Relaxed structures from a DFT study of CO adsorbed on bare AlN(10-10)

They can include metastable forms and reference structures, such as a clean host or a free molecule. Learned potentials proposed many of the starting structures, and made any amorphous part.

A slab (Al48CN48O), relaxed in r2SCAN+rVV10 with the first 48 atoms held:
98
Lattice="10.556 0 0 -4.6852 8.7729 0 0 0 26" pbc="T T F"
N 8.3 0.931 5.001
N 0.482 2.393 5
N 3.22 3.856 5
N 5.958 5.318 5
N -1.861 6.78 5
N 0.877 8.242 5
Al 1.306 0.851 5.201
Al 4.044 2.313 5.201
Al 6.782 3.775 5.202
Al -1.037 5.237 5.201
Al 1.701 6.699 5.201
Al 4.439 8.161 5.201
Al 6.656 0.716 5.763
N 3.024 0.928 5.84
Al -1.162 2.178 5.763
N 5.762 2.39 5.841
Al 1.576 3.64 5.763
N -2.057 3.853 5.841
Al 4.313 5.102 5.763
N 0.681 5.315 5.84
Al -3.505 6.564 5.763
N 3.419 6.777 5.84
Al -0.767 8.026 5.763
N -4.399 8.239 5.84
N 6.92 0.221 7.64
N -0.898 1.683 7.64
N 1.84 3.146 7.64
N 4.577 4.608 7.64
N -3.241 6.07 7.64
N -0.503 7.532 7.64
Al -0.009 0.019 7.68
Al 2.728 1.482 7.68
Al 5.466 2.944 7.681
Al -2.352 4.406 7.681
Al 0.386 5.868 7.68
Al 3.123 7.33 7.68
Al 5.277 0.003 8.512
N 1.644 0.218 8.535
Al 8.015 1.465 8.512
N 4.381 1.681 8.535
Al 0.197 2.927 8.512
N 7.119 3.143 8.536
Al 2.934 4.389 8.512
N -0.699 4.605 8.535
Al 5.673 5.851 8.512
N 2.038 6.067 8.535
Al -2.146 7.314 8.512
N 4.777 7.529 8.535
Al 1.368 0.74 10.345
N 8.29 0.95 10.319
Al 4.106 2.193 10.342
N 0.466 2.414 10.326
Al 6.841 3.663 10.335
N 3.211 3.871 10.326
Al -0.972 5.119 10.342
N 5.947 5.337 10.323
Al 1.759 6.587 10.345
N -1.869 6.796 10.326
Al 4.499 8.048 10.344
N 0.869 8.267 10.326
Al 6.652 0.748 11.198
N 3.013 0.953 11.217
Al 9.369 2.199 11.198
N 5.757 2.419 11.216
Al 1.555 3.673 11.184
N 8.478 3.872 11.216
Al 4.291 5.143 11.175
N 0.667 5.338 11.217
Al -3.526 6.606 11.175
N 3.404 6.801 11.21
Al -0.783 8.062 11.184
N -4.41 8.264 11.21
N 6.935 0.19 13.012
N -0.88 1.653 13.011
Al 5.443 2.905 13.037
N 1.853 3.118 13.025
Al -2.307 4.403 13.038
N 4.591 4.591 13.019
N 7.322 6.049 13.019
N -0.487 7.506 13.025
Al 2.751 1.444 13.098
Al 0.405 5.829 13.098
Al 3.131 7.288 13.082
Al -4.663 8.762 13.082
Al 5.231 0.112 13.67
Al 0.133 3.026 13.669
Al 2.872 4.5 13.67
Al 5.603 5.981 13.675
Al -2.202 7.427 13.67
N 4.405 1.661 13.847
N 7.132 3.119 13.806
N -0.696 4.574 13.848
N 4.777 7.529 13.843
N 1.661 0.196 13.854
Al 8.049 1.402 13.866
N 2.048 6.04 13.855
C 7.358 2.684 15.186
O 7.016 3.305 16.154

A slab (Al48CN48O), relaxed in r2SCAN+rVV10 with the first 48 atoms held:
98
Lattice="10.556 0 0 -4.6852 8.7729 0 0 0 26" pbc="T T F"
N 8.3 0.931 5.001
N 0.482 2.393 5
N 3.22 3.856 5
N 5.958 5.318 5
N -1.861 6.78 5
N 0.877 8.242 5
Al 1.306 0.851 5.201
Al 4.044 2.313 5.201
Al 6.782 3.775 5.202
Al -1.037 5.237 5.201
Al 1.701 6.699 5.201
Al 4.439 8.161 5.201
Al 6.656 0.716 5.763
N 3.024 0.928 5.84
Al -1.162 2.178 5.763
N 5.762 2.39 5.841
Al 1.576 3.64 5.763
N -2.057 3.853 5.841
Al 4.313 5.102 5.763
N 0.681 5.315 5.84
Al -3.505 6.564 5.763
N 3.419 6.777 5.84
Al -0.767 8.026 5.763
N -4.399 8.239 5.84
N 6.92 0.221 7.64
N -0.898 1.683 7.64
N 1.84 3.146 7.64
N 4.577 4.608 7.64
N -3.241 6.07 7.64
N -0.503 7.532 7.64
Al -0.009 0.019 7.68
Al 2.728 1.482 7.68
Al 5.466 2.944 7.681
Al -2.352 4.406 7.681
Al 0.386 5.868 7.68
Al 3.123 7.33 7.68
Al 5.277 0.003 8.512
N 1.644 0.218 8.535
Al 8.015 1.465 8.512
N 4.381 1.681 8.535
Al 0.197 2.927 8.512
N 7.119 3.143 8.536
Al 2.934 4.389 8.512
N -0.699 4.605 8.535
Al 5.673 5.851 8.512
N 2.038 6.067 8.535
Al -2.146 7.314 8.512
N 4.777 7.529 8.535
Al 1.369 0.733 10.346
N 8.289 0.95 10.328
Al 4.106 2.196 10.349
N 0.473 2.41 10.323
Al 6.841 3.66 10.34
N 3.21 3.875 10.328
Al -0.98 5.13 10.332
N 5.954 5.341 10.323
Al 1.763 6.586 10.339
N -1.871 6.8 10.317
Al 4.502 8.045 10.349
N 0.859 8.258 10.323
Al 6.632 0.747 11.181
N 3.002 0.966 11.22
Al -1.168 2.194 11.184
N 5.752 2.416 11.216
Al 1.565 3.654 11.184
N -2.05 3.868 11.213
Al 4.301 5.139 11.181
N 0.665 5.318 11.213
Al -3.52 6.622 11.194
N 3.402 6.799 11.215
Al -0.807 8.071 11.194
N -4.418 8.278 11.22
N 6.935 0.196 13.021
N -0.869 1.668 13.046
N 1.836 3.112 13.046
Al 8.136 4.383 13.007
N 4.591 4.581 13.021
Al 0.442 5.912 13.007
N 7.313 6.05 12.988
N -0.486 7.523 12.987
Al 2.74 1.396 13.119
Al 5.482 2.905 13.095
Al 3.147 7.296 13.095
Al -4.63 8.735 13.119
Al 5.21 0.117 13.658
Al 7.959 1.568 13.668
Al 0.158 3.001 13.721
Al 2.881 4.493 13.668
Al 5.615 5.971 13.658
N 7.143 3.119 13.839
N 2.045 6.034 13.839
N 1.691 0.13 13.883
N 4.391 1.665 13.855
N -0.712 4.63 13.877
Al -2.141 7.305 13.901
N 4.784 7.512 13.854
C -0.947 5.071 15.261
O -1.553 6.205 15.294
